Relaxed crystal structures

SrCuB3As (I4/mmm), relaxed in r2SCAN:
{"group": "I4/mmm", "cell": {"a": 4.219, "c": 18.412}, "sites": [["Sr", "4e", 0, 0, 0.3902], ["Cu", "4d", 0, 0.5, 0.25], ["B", "8i", 0.2982, 0, 0], ["B", "4e", 0, 0, 0.0663], ["As", "4e", 0, 0, 0.1789]]}

NaCuB3Se (I4/mmm), relaxed in r2SCAN:
{"group": "I4/mmm", "cell": {"a": 4.205, "c": 18.097}, "sites": [["Na", "4e", 0, 0, 0.405], ["Cu", "4d", 0, 0.5, 0.25], ["B", "8i", 0.2997, 0, 0], ["B", "4e", 0, 0, 0.0642], ["Se", "4e", 0, 0, 0.1772]]}

KCuB3Se (I4/mmm), relaxed in r2SCAN:
{"group": "I4/mmm", "cell": {"a": 4.289, "c": 18.307}, "sites": [["K", "4e", 0, 0, 0.3929], ["Cu", "4d", 0, 0.5, 0.25], ["B", "8i", 0.2989, 0, 0], ["B", "4e", 0, 0, 0.063], ["Se", "4e", 0, 0, 0.1781]]}

CuB6Se2 (Aea2), relaxed in r2SCAN:
{"group": "Aea2", "cell": {"a": 8.071, "b": 18.724, "c": 5.973}, "sites": [["Cu", "8b", 0.3312, 0.2328, 0.1245], ["B", "8b", 0.1694, 0.0305, 0.1502], ["B", "8b", 0.1693, 0.0305, 0.838], ["B", "8b", 0.9628, 0.044, 0.2282], ["B", "8b", 0.9627, 0.0439, 0.76], ["B", "8b", 0.0438, 0.0911, -0.0059], ["B", "8b", 0.8386, 0.051, -0.006], ["Se", "8b", 0.6153, 0.1026, -0.0059], ["Se", "8b", 0.0677, 0.1981, -0.0131]]}

CuB6TeSe (Aea2), relaxed in r2SCAN:
{"group": "Aea2", "cell": {"a": 8.131, "b": 20.552, "c": 5.973}, "sites": [["Cu", "8b", 0.3122, 0.2334, 0.135], ["B", "8b", 0.1687, 0.0289, 0.1486], ["B", "8b", 0.1686, 0.0289, 0.8355], ["B", "8b", 0.9619, 0.0398, 0.2266], ["B", "8b", 0.9618, 0.0397, 0.7574], ["B", "8b", 0.0396, 0.0827, -0.0077], ["B", "8b", 0.8381, 0.0454, -0.0081], ["Se", "8b", 0.6173, 0.0929, -0.0081], ["Te", "8b", 0.0447, 0.1914, 0.983]]}

CuB6AsSe (Pmna), relaxed in r2SCAN:
{"group": "Pmna", "cell": {"a": 6.029, "b": 8.626, "c": 8.394}, "sites": [["Cu", "4g", 0.25, 0.5649, 0.25], ["B", "8i", 0.161, 0.0627, 0.1667], ["B", "8i", 0.2376, 0.0968, 0.9633], ["B", "4h", 0, 0.1869, 0.0419], ["B", "4h", 0, 0.1116, 0.8423], ["As", "4h", 0, 0.2247, 0.6265], ["Se", "4h", 0, 0.4139, 0.1132]]}

CuB6Se2 (C2/c), relaxed in r2SCAN:
{"group": "C2/c", "cell": {"a": 5.984, "b": 18.712, "c": 8.054, "beta": 90.2}, "sites": [["Cu", "8f", 0.8748, 0.9817, 0.3712], ["B", "8f", 0.9059, 0.7792, 0.1698], ["B", "8f", 0.5943, 0.7792, 0.1698], ["B", "8f", 0.9838, 0.7944, 0.9639], ["B", "8f", 0.5168, 0.7943, 0.9637], ["B", "8f", 0.7509, 0.8412, 0.0478], ["B", "8f", 0.7501, 0.8024, 0.8396], ["Se", "8f", 0.75, 0.8531, 0.6134], ["Se", "8f", 0.7266, 0.9467, 0.0927]]}

CuPt3BS5 (P2221), relaxed in r2SCAN:
{"group": "P222_1", "cell": {"a": 4.9, "b": 27.338, "c": 5.027}, "sites": [["S", "2a", 0.3039, 0, 0], ["Cu", "2c", 0, 0.0411, 0.25], ["B", "2d", 0.5, 0.958, 0.25], ["S", "4e", 0.7557, 0.0829, 0.9494], ["Cu", "2d", 0.5, 0.1227, 0.25], ["B", "2c", 0, 0.8744, 0.25], ["S", "4e", 0.2235, 0.1655, 0.9859], ["Pt", "2c", 0, 0.2226, 0.25], ["Pt", "2d", 0.5, 0.7787, 0.25], ["S", "4e", 0.2473, 0.2771, 0.9944], ["Pt", "2d", 0.5, 0.3323, 0.25], ["Pt", "2c", 0, 0.6667, 0.25], ["S", "4e", 0.2515, 0.3886, 0.0008], ["Pt", "2c", 0, 0.4443, 0.25], ["Pt", "2d", 0.5, 0.5557, 0.25], ["S", "2b", 0.2504, 0.5, 0]]}

Cu3Pt6SiB3S14 (P2221), relaxed in PBEsol:
{"group": "P222_1", "cell": {"a": 4.904, "b": 36.47, "c": 4.984}, "sites": [["S", "2a", 0.249, 0, 0], ["Si", "2d", 0.5, 0.9667, 0.25], ["S", "4e", 0.7808, 0.0663, 0.9743], ["Cu", "2d", 0.5, 0.0964, 0.25], ["B", "2c", 0, 0.902, 0.25], ["S", "4e", 0.2023, 0.1287, -0.0011], ["Cu", "2d", 0.5, 0.8404, 0.25], ["B", "2c", 0, 0.1596, 0.25], ["S", "4e", 0.7454, 0.1903, 0.0499], ["Cu", "2c", 0, 0.7802, 0.25], ["B", "2d", 0.5, 0.222, 0.25], ["S", "4e", 0.276, 0.2516, 0.0134], ["Pt", "2c", 0, 0.2929, 0.25], ["Pt", "2d", 0.5, 0.706, 0.25], ["S", "4e", 0.2523, 0.3345, 0.0059], ["Pt", "2d", 0.5, 0.3762, 0.25], ["Pt", "2c", 0, 0.6246, 0.25], ["S", "4e", 0.2483, 0.4172, -0.0008], ["Pt", "2c", 0, 0.4586, 0.25], ["Pt", "2d", 0.5, 0.5414, 0.25], ["S", "2b", 0.2497, 0.5, 0]]}

Cu2Pt4SiB2S10 (P2221), relaxed in r2SCAN:
{"group": "P222_1", "cell": {"a": 5.055, "b": 26.025, "c": 4.929}, "sites": [["S", "2a", 0.26, 0, 0], ["Si", "2d", 0.5, 0.9525, 0.25], ["S", "4e", 0.7781, 0.0933, 0.9706], ["Cu", "2d", 0.5, 0.1353, 0.25], ["B", "2c", 0, 0.8619, 0.25], ["S", "4e", 0.2031, 0.1807, 0.0036], ["Cu", "2d", 0.5, 0.777, 0.25], ["B", "2c", 0, 0.2247, 0.25], ["S", "4e", 0.7654, 0.2668, 0.0272], ["Pt", "2d", 0.5, 0.3263, 0.25], ["Pt", "2c", 0, 0.6749, 0.25], ["S", "4e", 0.7554, 0.3835, 0.0031], ["Pt", "2c", 0, 0.4421, 0.25], ["Pt", "2d", 0.5, 0.5588, 0.25], ["S", "2b", 0.7484, 0.5, 0]]}

Cu2Pt4SiB2S10 (Pmna), relaxed in r2SCAN:
{"group": "Pmna", "cell": {"a": 52.697, "b": 5.02, "c": 4.951}, "sites": [["S", "4h", 0, 0.2901, 0.749], ["Si", "4f", 0.4738, 0.5, 0], ["S", "8i", 0.0488, 0.7791, 0.7208], ["Cu", "4f", 0.0693, 0.5, 0], ["B", "4e", 0.4288, 0, 0], ["S", "8i", 0.0921, 0.2044, 0.7536], ["Cu", "4f", 0.3868, 0.5, 0], ["B", "4e", 0.1138, 0, 0], ["S", "8i", 0.1347, 0.7654, 0.7774], ["Pt", "4f", 0.1641, 0.5, 0], ["Pt", "4e", 0.3365, 0, 0], ["S", "8i", 0.1924, 0.7555, 0.753], ["Pt", "4e", 0.2214, 0, 0], ["Pt", "4f", 0.2791, 0.5, 0], ["S", "4g", 0.25, 0.2516, 0.25]]}
